Relaxed structures from a DFT study of MoF6 adsorbed on bare C54-TiSi2(001)

They can include metastable forms and reference structures, such as a clean host or a free molecule. Learned potentials proposed many of the starting structures, and made any amorphous part.

A slab (6 F, 1 Mo, 64 Si and 32 Ti atoms), relaxed in r2SCAN+rVV10 with the first 48 atoms held:
103
Lattice="12.5473 0 0 -1.763 12.492 0 0 0 27" pbc="T T F"
Si 4.962 0.254 5
Ti 2.242 0.781 5
Si 12.07 1.307 5
Si 9.447 1.816 5
Ti 6.727 2.342 5
Si 4.008 2.869 5
Si 1.384 3.377 5
Ti 11.212 3.904 5
Si 8.493 4.43 5
Si 5.869 4.939 5
Ti 3.15 5.465 5
Si 0.43 5.992 5
Si 10.354 6.5 5
Ti 7.635 7.027 5
Si 4.915 7.553 5
Si 2.292 8.062 5
Ti -0.428 8.588 5
Si 9.4 9.115 5
Si 6.776 9.623 5
Ti 4.057 10.15 5
Si 1.337 10.676 5
Si -1.286 11.184 5
Ti 8.542 11.711 5
Si 5.822 12.238 5
Ti 0 0 7.127
Si 9.828 0.527 7.127
Si 7.204 1.035 7.127
Ti 4.485 1.562 7.127
Si 1.765 2.088 7.127
Si 11.689 2.596 7.127
Ti 8.97 3.123 7.127
Si 6.25 3.65 7.127
Si 3.627 4.158 7.127
Ti 0.907 4.684 7.127
Si 10.735 5.211 7.127
Si 8.112 5.719 7.127
Ti 5.392 6.246 7.127
Si 2.673 6.773 7.127
Si 0.049 7.281 7.127
Ti 9.877 7.808 7.127
Si 7.157 8.334 7.127
Si 4.534 8.842 7.127
Ti 1.815 9.369 7.127
Si -0.905 9.896 7.127
Si 9.019 10.404 7.127
Ti 6.299 10.931 7.127
Si 3.58 11.457 7.127
Si 0.956 11.965 7.127
Si 3.564 0.509 9.25
Si 7.986 1.983 9.24
Ti 11.629 6.285 9.231
Ti 3.619 7.812 9.231
Si 0.87 8.348 9.248
Si 5.394 9.869 9.243
Si 0.911 1.06 9.308
Ti 10.769 1.608 9.346
Si 5.4 2.608 9.28
Ti 2.705 3.135 9.317
Si 0.026 3.756 9.288
Si 9.9 4.179 9.286
Si 4.464 5.242 9.312
Si 1.824 5.775 9.256
Si 8.925 6.743 9.342
Si 6.332 7.249 9.255
Si 10.836 8.827 9.271
Ti 8.131 9.339 9.266
Si 2.749 10.368 9.257
Ti 0.007 10.958 9.289
Si 9.833 11.527 9.332
Si 7.276 11.944 9.327
Ti 4.501 12.456 9.298
Ti 7.165 4.645 9.363
F 11.136 2.388 11.245
Si 8.506 3.095 11.176
Si 0.573 9.586 11.32
Si 4.942 10.967 11.347
Si 5.718 1.453 11.364
Si 3.177 1.567 11.375
Ti 4.671 3.829 11.43
Si 2.155 4.671 11.371
Si 6.881 6.272 11.431
Si 4.092 6.545 11.397
Ti 1.459 7.16 11.422
Si 11.274 7.552 11.441
Ti 5.848 8.563 11.381
Si 3.206 9.134 11.356
Ti 10.365 10.091 11.362
Si 7.587 10.581 11.397
Ti 2.314 11.672 11.359
Si -0.654 12.347 11.387
Ti 0.599 2.535 11.482
Si -0.268 5.295 11.482
Si 8.648 8.049 11.465
Ti 8.339 0.606 11.613
Ti 9.574 5.383 11.575
Si 9.238 12.24 12.108
Si 6.99 4.249 12.46
F 10.137 3.993 13.04
Mo 10.272 1.896 13.123
F -0.209 2.442 13.286
F 8.37 1.024 13.495
F 9.027 12.307 13.816
F 10.182 2.018 14.974

A slab (6 F, 1 Mo, 64 Si and 32 Ti atoms), relaxed in r2SCAN+rVV10 with the first 48 atoms held:
103
Lattice="12.5473 0 0 -1.763 12.492 0 0 0 27" pbc="T T F"
Si 4.962 0.254 5
Ti 2.242 0.781 5
Si 12.07 1.307 5
Si 9.447 1.816 5
Ti 6.727 2.342 5
Si 4.008 2.869 5
Si 1.384 3.377 5
Ti 11.212 3.904 5
Si 8.493 4.43 5
Si 5.869 4.939 5
Ti 3.15 5.465 5
Si 0.43 5.992 5
Si 10.354 6.5 5
Ti 7.635 7.027 5
Si 4.915 7.553 5
Si 2.292 8.062 5
Ti -0.428 8.588 5
Si 9.4 9.115 5
Si 6.776 9.623 5
Ti 4.057 10.15 5
Si 1.337 10.676 5
Si -1.286 11.184 5
Ti 8.542 11.711 5
Si 5.822 12.238 5
Ti 0 0 7.127
Si 9.828 0.527 7.127
Si 7.204 1.035 7.127
Ti 4.485 1.562 7.127
Si 1.765 2.088 7.127
Si 11.689 2.596 7.127
Ti 8.97 3.123 7.127
Si 6.25 3.65 7.127
Si 3.627 4.158 7.127
Ti 0.907 4.684 7.127
Si 10.735 5.211 7.127
Si 8.112 5.719 7.127
Ti 5.392 6.246 7.127
Si 2.673 6.773 7.127
Si 0.049 7.281 7.127
Ti 9.877 7.808 7.127
Si 7.157 8.334 7.127
Si 4.534 8.842 7.127
Ti 1.815 9.369 7.127
Si -0.905 9.896 7.127
Si 9.019 10.404 7.127
Ti 6.299 10.931 7.127
Si 3.58 11.457 7.127
Si 0.956 11.965 7.127
Si 0.801 1.103 9.205
Si 8.223 2.005 9.214
Si 5.18 2.733 9.246
Ti 11.644 6.269 9.242
Si 0.879 8.344 9.249
Si 5.398 9.884 9.233
Ti 6.292 0.004 9.338
Si 3.705 0.456 9.287
Ti 10.788 1.544 9.328
Ti 2.638 3.136 9.348
Si -0.069 3.74 9.257
Si 9.885 4.17 9.271
Ti 7.168 4.649 9.329
Si 4.455 5.26 9.302
Si 1.836 5.72 9.26
Si 8.941 6.746 9.269
Si 6.33 7.253 9.252
Ti 3.611 7.807 9.252
Si 10.84 8.818 9.293
Ti 8.113 9.344 9.293
Si 2.749 10.361 9.294
Si 9.858 11.435 9.296
Si 7.255 11.942 9.288
Ti 0.025 10.953 9.357
Si 6.663 2.214 10.907
Si 2.231 0.954 11.064
Si 9.956 2.906 11.343
Si 5.076 11.017 11.299
Si 11.504 0.097 11.427
Ti 0.212 2.464 11.362
Si 2.095 4.562 11.373
Ti 9.513 5.485 11.409
Si 6.658 6.147 11.401
Si 4.087 6.52 11.412
Ti 1.445 7.05 11.399
Si 11.308 7.502 11.448
Si 8.584 7.935 11.386
Ti 5.871 8.6 11.368
Si 3.194 9.107 11.403
Si 0.602 9.452 11.398
Ti 10.282 10.045 11.434
Si 7.663 10.768 11.376
Ti 4.968 3.993 11.539
Si -0.369 5.101 11.451
Ti 2.265 11.626 11.49
Ti 8.507 0.686 11.608
Si 7.565 4.089 12.046
Si -0.308 11.463 12.118
F 4.788 0.136 13.006
F 4.736 2.854 13.125
F 7.751 0.895 13.377
Mo 5.794 1.373 14.265
F 6.689 2.804 14.95
F 4.479 12.299 15.127
F 4.191 1.492 15.217

A slab (6 F, 1 Mo, 64 Si and 32 Ti atoms), relaxed in r2SCAN+rVV10 with the first 48 atoms held:
103
Lattice="12.5473 0 0 -1.763 12.492 0 0 0 27" pbc="T T F"
Si 4.962 0.254 5
Ti 2.242 0.781 5
Si 12.07 1.307 5
Si 9.447 1.816 5
Ti 6.727 2.342 5
Si 4.008 2.869 5
Si 1.384 3.377 5
Ti 11.212 3.904 5
Si 8.493 4.43 5
Si 5.869 4.939 5
Ti 3.15 5.465 5
Si 0.43 5.992 5
Si 10.354 6.5 5
Ti 7.635 7.027 5
Si 4.915 7.553 5
Si 2.292 8.062 5
Ti -0.428 8.588 5
Si 9.4 9.115 5
Si 6.776 9.623 5
Ti 4.057 10.15 5
Si 1.337 10.676 5
Si -1.286 11.184 5
Ti 8.542 11.711 5
Si 5.822 12.238 5
Ti 0 0 7.127
Si 9.828 0.527 7.127
Si 7.204 1.035 7.127
Ti 4.485 1.562 7.127
Si 1.765 2.088 7.127
Si 11.689 2.596 7.127
Ti 8.97 3.123 7.127
Si 6.25 3.65 7.127
Si 3.627 4.158 7.127
Ti 0.907 4.684 7.127
Si 10.735 5.211 7.127
Si 8.112 5.719 7.127
Ti 5.392 6.246 7.127
Si 2.673 6.773 7.127
Si 0.049 7.281 7.127
Ti 9.877 7.808 7.127
Si 7.157 8.334 7.127
Si 4.534 8.842 7.127
Ti 1.815 9.369 7.127
Si -0.905 9.896 7.127
Si 9.019 10.404 7.127
Ti 6.299 10.931 7.127
Si 3.58 11.457 7.127
Si 0.956 11.965 7.127
Si 5.406 2.593 9.246
Si 4.474 5.209 9.246
Si 5.386 9.876 9.241
Si 2.727 10.422 9.24
Si 3.537 0.547 9.257
Si 0.912 1.056 9.312
Ti 10.76 1.539 9.289
Si 8.048 2.051 9.277
Ti 2.7 3.132 9.297
Si -0.01 3.632 9.293
Si 9.881 4.188 9.289
Ti 7.178 4.676 9.306
Si 1.836 5.748 9.281
Ti 11.66 6.27 9.284
Si 8.959 6.775 9.332
Si 6.338 7.27 9.257
Ti 3.611 7.808 9.321
Si 0.881 8.333 9.294
Si 10.812 8.843 9.273
Ti 8.089 9.353 9.252
Ti 0.026 10.951 9.279
Si 9.854 11.451 9.268
Si 7.239 11.945 9.311
Ti 4.505 12.487 9.315
Si 5.674 1.428 11.343
Si 10.158 2.882 11.324
Si -0.292 4.946 11.334
Si 4.212 6.36 11.344
Si 3.09 9.292 11.319
Si 5.034 11.02 11.316
Si 11.233 0.103 11.36
Si 3.134 1.704 11.373
Si 7.618 3.215 11.384
Ti 4.944 3.899 11.373
Si 2.255 4.564 11.386
Si 6.763 6.13 11.37
Si 11.153 7.678 11.366
Ti 5.854 8.592 11.388
Si 0.5 9.612 11.379
Ti 10.344 10.152 11.423
Si 7.65 10.592 11.417
Ti 2.244 11.712 11.379
Si -0.477 12.304 11.423
Si 8.547 8.115 11.457
Ti 8.472 0.725 11.599
Ti 0.374 2.407 11.557
Ti 9.493 5.413 11.561
Ti 1.419 7.073 11.596
Mo 11.196 3.921 13.346
F 8.236 0.518 13.362
F 1.67 7.251 13.36
F 0.184 2.546 13.518
F 9.653 5.279 13.528
F 10.063 2.571 14.042
F -0.207 5.236 14.079

A slab (6 F, 1 Mo, 64 Si and 32 Ti atoms), relaxed in r2SCAN+rVV10 with the first 48 atoms held:
103
Lattice="12.5473 0 0 -1.763 12.492 0 0 0 27" pbc="T T F"
Si 4.962 0.254 5
Ti 2.242 0.781 5
Si 12.07 1.307 5
Si 9.447 1.816 5
Ti 6.727 2.342 5
Si 4.008 2.869 5
Si 1.384 3.377 5
Ti 11.212 3.904 5
Si 8.493 4.43 5
Si 5.869 4.939 5
Ti 3.15 5.465 5
Si 0.43 5.992 5
Si 10.354 6.5 5
Ti 7.635 7.027 5
Si 4.915 7.553 5
Si 2.292 8.062 5
Ti -0.428 8.588 5
Si 9.4 9.115 5
Si 6.776 9.623 5
Ti 4.057 10.15 5
Si 1.337 10.676 5
Si -1.286 11.184 5
Ti 8.542 11.711 5
Si 5.822 12.238 5
Ti 0 0 7.127
Si 9.828 0.527 7.127
Si 7.204 1.035 7.127
Ti 4.485 1.562 7.127
Si 1.765 2.088 7.127
Si 11.689 2.596 7.127
Ti 8.97 3.123 7.127
Si 6.25 3.65 7.127
Si 3.627 4.158 7.127
Ti 0.907 4.684 7.127
Si 10.735 5.211 7.127
Si 8.112 5.719 7.127
Ti 5.392 6.246 7.127
Si 2.673 6.773 7.127
Si 0.049 7.281 7.127
Ti 9.877 7.808 7.127
Si 7.157 8.334 7.127
Si 4.534 8.842 7.127
Ti 1.815 9.369 7.127
Si -0.905 9.896 7.127
Si 9.019 10.404 7.127
Ti 6.299 10.931 7.127
Si 3.58 11.457 7.127
Si 0.956 11.965 7.127
Ti 10.753 1.571 9.241
Si 5.395 2.62 9.239
Ti 7.191 4.671 9.245
Si 8.959 6.726 9.237
Si 10.784 8.849 9.248
Si 3.579 0.507 9.291
Si 0.921 1.046 9.258
Si 8.018 2.106 9.304
Ti 2.685 3.131 9.321
Si -0.022 3.64 9.261
Si 9.913 4.117 9.291
Si 4.468 5.22 9.264
Si 1.817 5.752 9.293
Ti 11.654 6.245 9.323
Si 6.332 7.244 9.328
Ti 3.617 7.806 9.308
Si 0.932 8.306 9.268
Ti 8.106 9.351 9.306
Si 5.41 9.876 9.27
Si 2.718 10.42 9.296
Ti -0.003 10.957 9.282
Si 9.838 11.519 9.288
Si 7.219 11.992 9.258
Ti 4.519 12.48 9.35
Si 5.671 1.481 11.313
Si 8.604 7.851 11.325
Si 0.401 9.538 11.271
Si 7.576 10.789 11.308
Si -0.621 12.338 11.348
Si 3.132 1.657 11.399
Ti 0.467 2.348 11.405
Si 7.633 3.419 11.433
Ti 4.902 3.912 11.399
Si 2.185 4.591 11.399
Si -0.366 4.786 11.373
Ti 9.455 5.419 11.396
Si 4.196 6.397 11.359
Si 11.121 7.722 11.365
Si 3.242 9.226 11.371
Ti 10.265 10.174 11.369
Si 11.136 0.36 11.454
Ti 8.44 0.776 11.475
Si 10.254 2.747 11.453
Si 6.778 5.846 11.451
Ti 1.388 7.143 11.542
Si 5.061 11.103 11.485
Ti 2.2 11.615 11.538
Ti 5.93 8.613 11.602
F 5.442 12.113 12.905
Mo 1.735 9.399 13.343
F 6.164 8.475 13.372
F 1.333 7.384 13.512
F 2.117 11.418 13.505
F -0.103 9.807 13.817
F 3.436 9.041 14.102

A slab (64 Si and 32 Ti atoms), relaxed in r2SCAN+rVV10 with the first 48 atoms held:
96
Lattice="12.5473 0 0 -1.763 12.492 0 0 0 23" pbc="T T F"
Si 4.962 0.254 5
Ti 2.242 0.781 5
Si 12.07 1.307 5
Si 9.447 1.816 5
Ti 6.727 2.342 5
Si 4.008 2.869 5
Si 1.384 3.377 5
Ti 11.212 3.904 5
Si 8.493 4.43 5
Si 5.869 4.939 5
Ti 3.15 5.465 5
Si 0.43 5.992 5
Si 10.354 6.5 5
Ti 7.635 7.027 5
Si 4.915 7.553 5
Si 2.292 8.062 5
Ti -0.428 8.588 5
Si 9.4 9.115 5
Si 6.776 9.623 5
Ti 4.057 10.15 5
Si 1.337 10.676 5
Si -1.286 11.184 5
Ti 8.542 11.711 5
Si 5.822 12.238 5
Ti 0 0 7.127
Si 9.828 0.527 7.127
Si 7.204 1.035 7.127
Ti 4.485 1.562 7.127
Si 1.765 2.088 7.127
Si 11.689 2.596 7.127
Ti 8.97 3.123 7.127
Si 6.25 3.65 7.127
Si 3.627 4.158 7.127
Ti 0.907 4.684 7.127
Si 10.735 5.211 7.127
Si 8.112 5.719 7.127
Ti 5.392 6.246 7.127
Si 2.673 6.773 7.127
Si 0.049 7.281 7.127
Ti 9.877 7.808 7.127
Si 7.157 8.334 7.127
Si 4.534 8.842 7.127
Ti 1.815 9.369 7.127
Si -0.905 9.896 7.127
Si 9.019 10.404 7.127
Ti 6.299 10.931 7.127
Si 3.58 11.457 7.127
Si 0.956 11.965 7.127
Si 1.841 5.732 9.248
Si 0.89 8.319 9.242
Ti 8.088 9.37 9.233
Si 2.742 10.414 9.247
Si 3.559 0.53 9.258
Si 0.9 1.054 9.257
Ti 10.738 1.592 9.341
Si 7.984 2.038 9.263
Si 5.456 2.543 9.349
Ti 2.681 3.124 9.326
Si -0.095 3.713 9.334
Si 9.946 4.222 9.272
Si 4.492 5.182 9.277
Ti 11.649 6.269 9.26
Si 8.919 6.816 9.301
Si 6.31 7.284 9.262
Ti 3.612 7.805 9.306
Si 10.82 8.816 9.301
Si 5.356 9.933 9.283
Ti 0.019 10.929 9.298
Si 9.856 11.473 9.275
Si 7.248 11.926 9.275
Ti 4.525 12.472 9.253
Ti 7.205 4.641 9.405
Si 9.13 3.034 11.195
Si 3.098 9.257 11.345
Si 0.514 9.461 11.338
Si 11.322 0.165 11.377
Ti 8.475 0.593 11.416
Si 3.226 1.669 11.389
Ti 0.512 2.399 11.372
Ti 4.862 3.841 11.428
Si 2.101 4.593 11.372
Si 4.116 6.349 11.387
Si 6.721 6.269 11.443
Ti 1.444 7.061 11.39
Ti 5.793 8.652 11.379
Ti 10.418 10.168 11.399
Si 7.722 10.586 11.428
Ti 2.14 11.668 11.386
Si -0.469 12.407 11.371
Si -0.454 5.069 11.514
Ti 9.415 5.59 11.461
Si 11.289 7.53 11.454
Si 8.552 8.218 11.465
Si 4.791 11.227 11.469
Si 5.794 1.083 11.55
Si 7.277 4.128 12.174

A slab (6 F, 1 Mo, 64 Si and 32 Ti atoms), relaxed in rev-vdW-DF2 with the first 48 atoms held:
103
Lattice="12.6175 0 0 -1.7729 12.5619 0 0 0 27.1512" pbc="T T F"
Si 4.99 0.255 5.028
Ti 2.255 0.785 5.028
Si 12.138 1.314 5.028
Si 9.5 1.826 5.028
Ti 6.765 2.355 5.028
Si 4.03 2.885 5.028
Si 1.392 3.396 5.028
Ti 11.275 3.926 5.028
Si 8.541 4.455 5.028
Si 5.902 4.967 5.028
Ti 3.168 5.496 5.028
Si 0.432 6.026 5.028
Si 10.412 6.536 5.028
Ti 7.678 7.066 5.028
Si 4.942 7.595 5.028
Si 2.305 8.107 5.028
Ti -0.43 8.636 5.028
Si 9.453 9.166 5.028
Si 6.814 9.677 5.028
Ti 4.08 10.207 5.028
Si 1.344 10.736 5.028
Si -1.293 11.247 5.028
Ti 8.59 11.777 5.028
Si 5.855 12.306 5.028
Ti 0 0 7.167
Si 9.883 0.53 7.167
Si 7.244 1.041 7.167
Ti 4.51 1.571 7.167
Si 1.775 2.1 7.167
Si 11.755 2.611 7.167
Ti 9.02 3.141 7.167
Si 6.285 3.67 7.167
Si 3.647 4.181 7.167
Ti 0.912 4.71 7.167
Si 10.795 5.24 7.167
Si 8.157 5.751 7.167
Ti 5.422 6.281 7.167
Si 2.688 6.811 7.167
Si 0.049 7.322 7.167
Ti 9.932 7.852 7.167
Si 7.197 8.381 7.167
Si 4.559 8.892 7.167
Ti 1.825 9.421 7.167
Si -0.91 9.951 7.167
Si 9.069 10.462 7.167
Ti 6.334 10.992 7.167
Si 3.6 11.521 7.167
Si 0.961 12.032 7.167
Si 3.56 0.533 9.295
Si 0.886 1.056 9.341
Si 8.15 2.01 9.321
Si 5.442 2.585 9.321
Si 0.05 3.732 9.295
Si 9.884 4.282 9.278
Si 4.506 5.261 9.35
Si 1.838 5.763 9.325
Ti 11.706 6.296 9.323
Si 6.337 7.32 9.304
Ti 3.623 7.861 9.327
Si 0.892 8.378 9.302
Si 10.887 8.854 9.306
Ti 8.171 9.386 9.296
Si 5.419 9.96 9.303
Si 2.743 10.462 9.294
Si 9.9 11.56 9.35
Ti 4.523 12.534 9.295
Ti 10.837 1.576 9.4
Ti 2.727 3.141 9.367
Ti 7.215 4.685 9.437
Si 9 6.82 9.394
Ti 0.009 11.017 9.36
Si 7.302 11.99 9.378
F 10.875 2.69 11.21
Si 5.748 1.338 11.396
Si 3.201 1.651 11.449
Si 7.679 3.005 11.448
Si 2.049 4.56 11.438
Ti 5.861 8.677 11.428
Si 3.168 9.301 11.415
Si 0.565 9.597 11.401
Ti 10.453 10.159 11.403
Si 4.949 11.137 11.415
Ti 2.259 11.77 11.412
Ti 0.286 2.412 11.459
Ti 4.829 3.861 11.461
Si 6.88 6.374 11.503
Si 4.186 6.499 11.452
Ti 1.5 7.157 11.453
Si 11.286 7.659 11.534
Si 8.675 8.13 11.541
Si 7.742 10.619 11.46
Si -0.592 12.451 11.474
Ti 9.588 5.34 11.566
Ti 8.434 0.593 11.65
Si -0.368 5.472 11.735
Si 9.48 12.486 11.888
Si 6.967 4.592 12.917
F 9.93 3.941 13.076
Mo 10.344 1.923 13.161
F -0.352 2.745 13.309
F 8.57 0.824 13.559
F 9.389 12.536 13.684
F 10.265 1.984 15.034

A slab (6 F, 1 Mo, 64 Si and 32 Ti atoms), relaxed in vdW-DF2 with the first 48 atoms held:
103
Lattice="12.8861 0 0 -1.8106 12.8293 0 0 0 27.729" pbc="T T F"
Si 5.096 0.261 5.135
Ti 2.303 0.802 5.135
Si 12.396 1.342 5.135
Si 9.702 1.865 5.135
Ti 6.909 2.405 5.135
Si 4.116 2.946 5.135
Si 1.421 3.468 5.135
Ti 11.515 4.009 5.135
Si 8.722 4.55 5.135
Si 6.028 5.072 5.135
Ti 3.235 5.613 5.135
Si 0.442 6.154 5.135
Si 10.634 6.676 5.135
Ti 7.841 7.217 5.135
Si 5.048 7.757 5.135
Si 2.354 8.28 5.135
Ti -0.44 8.82 5.135
Si 9.654 9.361 5.135
Si 6.959 9.883 5.135
Ti 4.166 10.424 5.135
Si 1.373 10.964 5.135
Si -1.321 11.486 5.135
Ti 8.773 12.027 5.135
Si 5.979 12.568 5.135
Ti 0 0 7.319
Si 10.093 0.541 7.319
Si 7.399 1.063 7.319
Ti 4.606 1.604 7.319
Si 1.813 2.144 7.319
Si 12.005 2.666 7.319
Ti 9.212 3.207 7.319
Si 6.419 3.749 7.319
Si 3.725 4.27 7.319
Ti 0.931 4.811 7.319
Si 11.025 5.352 7.319
Si 8.331 5.873 7.319
Ti 5.538 6.415 7.319
Si 2.745 6.956 7.319
Si 0.05 7.478 7.319
Ti 10.144 8.019 7.319
Si 7.35 8.559 7.319
Si 4.656 9.081 7.319
Ti 1.864 9.622 7.319
Si -0.929 10.163 7.319
Si 9.262 10.685 7.319
Ti 6.469 11.226 7.319
Si 3.677 11.766 7.319
Si 0.982 12.288 7.319
Si 3.659 0.616 9.486
Si 0.986 1.004 9.515
Ti 11.063 1.593 9.498
Si 5.596 2.687 9.513
Ti 2.736 3.233 9.521
Si -0.16 3.762 9.513
Si 4.502 5.354 9.53
Si 1.935 5.907 9.493
Si 6.526 7.404 9.475
Ti 3.711 8.014 9.526
Si 0.899 8.583 9.486
Si 11.066 9.082 9.516
Ti 8.275 9.626 9.503
Si 5.511 10.175 9.463
Si 2.812 10.652 9.479
Ti 0.061 11.229 9.486
Si 10.103 11.782 9.486
Ti 6.407 0.002 9.569
Si 8.262 2.116 9.588
Ti 7.356 4.785 9.578
Ti -0.867 6.419 9.613
Si 9.233 6.911 9.62
Si 7.442 12.344 9.577
Si 10.204 4.339 9.651
F 11.468 1.405 11.522
Si 1.03 4.789 11.463
Ti 5.962 8.774 11.53
Ti 2.332 12.047 11.543
Ti 4.901 3.987 11.647
Si 8.783 8.316 11.631
Si 0.627 9.85 11.63
Ti 10.601 10.535 11.645
Si 7.622 11.006 11.634
Si 5.704 1.516 11.673
Si 3.182 1.715 11.653
Ti 0.424 2.336 11.657
Si 9.239 3.244 11.661
Si 6.657 6.29 11.726
Si 4.156 6.544 11.733
Ti 1.476 7.326 11.668
Si 3.194 9.503 11.679
Si 5.018 11.187 11.687
Si -0.46 12.615 11.701
Si 11.621 8.132 11.803
Ti 8.387 0.654 11.92
Ti 9.551 5.933 12.298
Si 7.261 4.208 12.619
Si -0.705 6.002 12.612
Si 9.051 12.137 13.295
Mo 10.306 1.81 13.492
F 12.342 2.528 13.466
F 8.29 0.92 13.858
F 9.377 6.236 14.089
F 8.577 11.389 14.695
F 9.925 2.467 15.235

A slab (6 F, 1 Mo, 64 Si and 32 Ti atoms), relaxed in optB88-vdW with the first 48 atoms held:
103
Lattice="12.6778 0 0 -1.7814 12.6219 0 0 0 27.2808" pbc="T T F"
Si 5.014 0.257 5.052
Ti 2.265 0.789 5.052
Si 12.195 1.321 5.052
Si 9.545 1.835 5.052
Ti 6.797 2.366 5.052
Si 4.05 2.899 5.052
Si 1.398 3.412 5.052
Ti 11.329 3.945 5.052
Si 8.581 4.476 5.052
Si 5.93 4.99 5.052
Ti 3.183 5.522 5.052
Si 0.434 6.054 5.052
Si 10.462 6.568 5.052
Ti 7.714 7.1 5.052
Si 4.966 7.632 5.052
Si 2.316 8.146 5.052
Ti -0.433 8.677 5.052
Si 9.498 9.21 5.052
Si 6.847 9.723 5.052
Ti 4.099 10.256 5.052
Si 1.351 10.787 5.052
Si -1.299 11.3 5.052
Ti 8.631 11.833 5.052
Si 5.883 12.365 5.052
Ti 0 0 7.201
Si 9.93 0.532 7.201
Si 7.279 1.046 7.201
Ti 4.532 1.578 7.201
Si 1.783 2.11 7.201
Si 11.811 2.623 7.201
Ti 9.063 3.156 7.201
Si 6.315 3.688 7.201
Si 3.665 4.201 7.201
Ti 0.916 4.733 7.201
Si 10.847 5.265 7.201
Si 8.196 5.779 7.201
Ti 5.448 6.311 7.201
Si 2.701 6.843 7.201
Si 0.049 7.357 7.201
Ti 9.98 7.889 7.201
Si 7.231 8.421 7.201
Si 4.581 8.934 7.201
Ti 1.834 9.466 7.201
Si -0.914 9.999 7.201
Si 9.113 10.512 7.201
Ti 6.364 11.045 7.201
Si 3.617 11.576 7.201
Si 0.966 12.089 7.201
Si 3.595 0.532 9.334
Si 8.083 2.022 9.343
Si 0.052 3.755 9.347
Si 0.886 8.446 9.337
Si 10.934 8.918 9.342
Si 5.454 9.998 9.336
Si 2.751 10.5 9.328
Si 0.899 1.057 9.39
Ti 10.888 1.613 9.409
Si 5.454 2.64 9.367
Ti 2.731 3.155 9.397
Si 9.983 4.23 9.367
Si 4.518 5.274 9.374
Si 1.838 5.814 9.352
Ti 11.756 6.341 9.363
Si 9.037 6.809 9.411
Si 6.392 7.301 9.356
Ti 3.652 7.894 9.357
Ti 8.21 9.425 9.383
Ti -0.001 11.077 9.388
Si 9.929 11.648 9.4
Si 7.341 12.086 9.42
Ti 4.537 12.6 9.383
Ti 7.243 4.701 9.455
F 11.168 2.431 11.319
Si 8.455 3.147 11.344
Ti 5.877 8.653 11.425
Si 0.59 9.689 11.442
Ti 10.458 10.223 11.427
Ti 2.331 11.821 11.434
Si 5.79 1.497 11.47
Si 3.197 1.586 11.481
Ti 0.519 2.507 11.543
Ti 4.659 3.856 11.513
Si 2.043 4.655 11.482
Si 4.189 6.498 11.471
Ti 1.524 7.23 11.479
Si 8.814 8.028 11.548
Si 3.201 9.336 11.45
Si 7.608 10.741 11.488
Si 4.99 11.105 11.484
Si -0.663 12.505 11.51
Ti 9.706 5.426 11.639
Si 6.924 6.359 11.61
Si 11.448 7.758 11.585
Ti 8.4 0.633 11.708
Si -0.335 5.552 11.797
Si 9.302 12.371 12.245
Si 6.953 4.319 12.645
F 10.183 4.018 13.136
Mo 10.33 1.924 13.251
F -0.278 2.494 13.377
F 8.426 1.024 13.616
F 9.091 12.442 13.97
F 10.223 2.054 15.117

The free adsorbate (6 F and 1 Mo atoms), relaxed in optB88-vdW:
7
pbc="F F F"
Mo 0 0 0
F -0.484 -0.096 1.777
F 0.485 0.097 -1.777
F 0.281 -1.823 -0.027
F 1.757 0.264 0.493
F -1.758 -0.264 -0.491
F -0.281 1.823 0.024

A slab (6 F, 1 Mo, 64 Si and 32 Ti atoms), relaxed in rev-vdW-DF2 with the first 48 atoms held:
103
Lattice="12.6175 0 0 -1.7729 12.5619 0 0 0 27.1512" pbc="T T F"
Si 4.99 0.255 5.028
Ti 2.255 0.785 5.028
Si 12.138 1.314 5.028
Si 9.5 1.826 5.028
Ti 6.765 2.355 5.028
Si 4.03 2.885 5.028
Si 1.392 3.396 5.028
Ti 11.275 3.926 5.028
Si 8.541 4.455 5.028
Si 5.902 4.967 5.028
Ti 3.168 5.496 5.028
Si 0.432 6.026 5.028
Si 10.412 6.536 5.028
Ti 7.678 7.066 5.028
Si 4.942 7.595 5.028
Si 2.305 8.107 5.028
Ti -0.43 8.636 5.028
Si 9.453 9.166 5.028
Si 6.814 9.677 5.028
Ti 4.08 10.207 5.028
Si 1.344 10.736 5.028
Si -1.293 11.247 5.028
Ti 8.59 11.777 5.028
Si 5.855 12.306 5.028
Ti 0 0 7.167
Si 9.883 0.53 7.167
Si 7.244 1.041 7.167
Ti 4.51 1.571 7.167
Si 1.775 2.1 7.167
Si 11.755 2.611 7.167
Ti 9.02 3.141 7.167
Si 6.285 3.67 7.167
Si 3.647 4.181 7.167
Ti 0.912 4.71 7.167
Si 10.795 5.24 7.167
Si 8.157 5.751 7.167
Ti 5.422 6.281 7.167
Si 2.688 6.811 7.167
Si 0.049 7.322 7.167
Ti 9.932 7.852 7.167
Si 7.197 8.381 7.167
Si 4.559 8.892 7.167
Ti 1.825 9.421 7.167
Si -0.91 9.951 7.167
Si 9.069 10.462 7.167
Ti 6.334 10.992 7.167
Si 3.6 11.521 7.167
Si 0.961 12.032 7.167
Si 3.562 0.552 9.308
Ti 10.82 1.549 9.334
Si 8.095 2.065 9.328
Si 5.429 2.604 9.297
Ti 2.717 3.15 9.346
Si -0.002 3.654 9.344
Si 9.929 4.207 9.341
Si 4.507 5.242 9.298
Si 1.844 5.778 9.332
Ti 11.726 6.304 9.329
Si 6.37 7.305 9.308
Si 0.896 8.377 9.347
Si 10.865 8.886 9.324
Ti 8.137 9.404 9.304
Si 5.428 9.934 9.29
Si 2.732 10.476 9.29
Ti 0.025 11.013 9.33
Si 9.917 11.521 9.32
Si 0.908 1.063 9.366
Ti 7.217 4.701 9.353
Si 9.018 6.809 9.383
Ti 3.634 7.85 9.371
Si 7.271 12.016 9.362
Ti 4.528 12.558 9.364
Si 11.29 0.113 11.431
Si 5.704 1.431 11.412
Si 3.148 1.718 11.443
Si 10.223 2.885 11.387
Si 7.659 3.243 11.449
Ti 4.971 3.921 11.424
Si -0.299 4.985 11.396
Si 6.801 6.152 11.44
Si 4.236 6.404 11.414
Si 11.226 7.713 11.436
Ti 5.89 8.641 11.435
Si 3.114 9.335 11.387
Si 0.504 9.666 11.444
Si 5.049 11.085 11.383
Ti 2.255 11.774 11.427
Si 2.27 4.582 11.451
Si 8.602 8.147 11.519
Ti 10.401 10.208 11.468
Si 7.686 10.661 11.477
Si -0.483 12.372 11.488
Ti 0.371 2.424 11.613
Ti 9.552 5.436 11.618
Ti 8.515 0.735 11.65
Ti 1.43 7.109 11.65
F 8.255 0.511 13.42
Mo 11.262 3.939 13.411
F 1.702 7.3 13.421
F 0.189 2.558 13.586
F 9.711 5.306 13.595
F 10.118 2.591 14.12
F -0.207 5.262 14.152
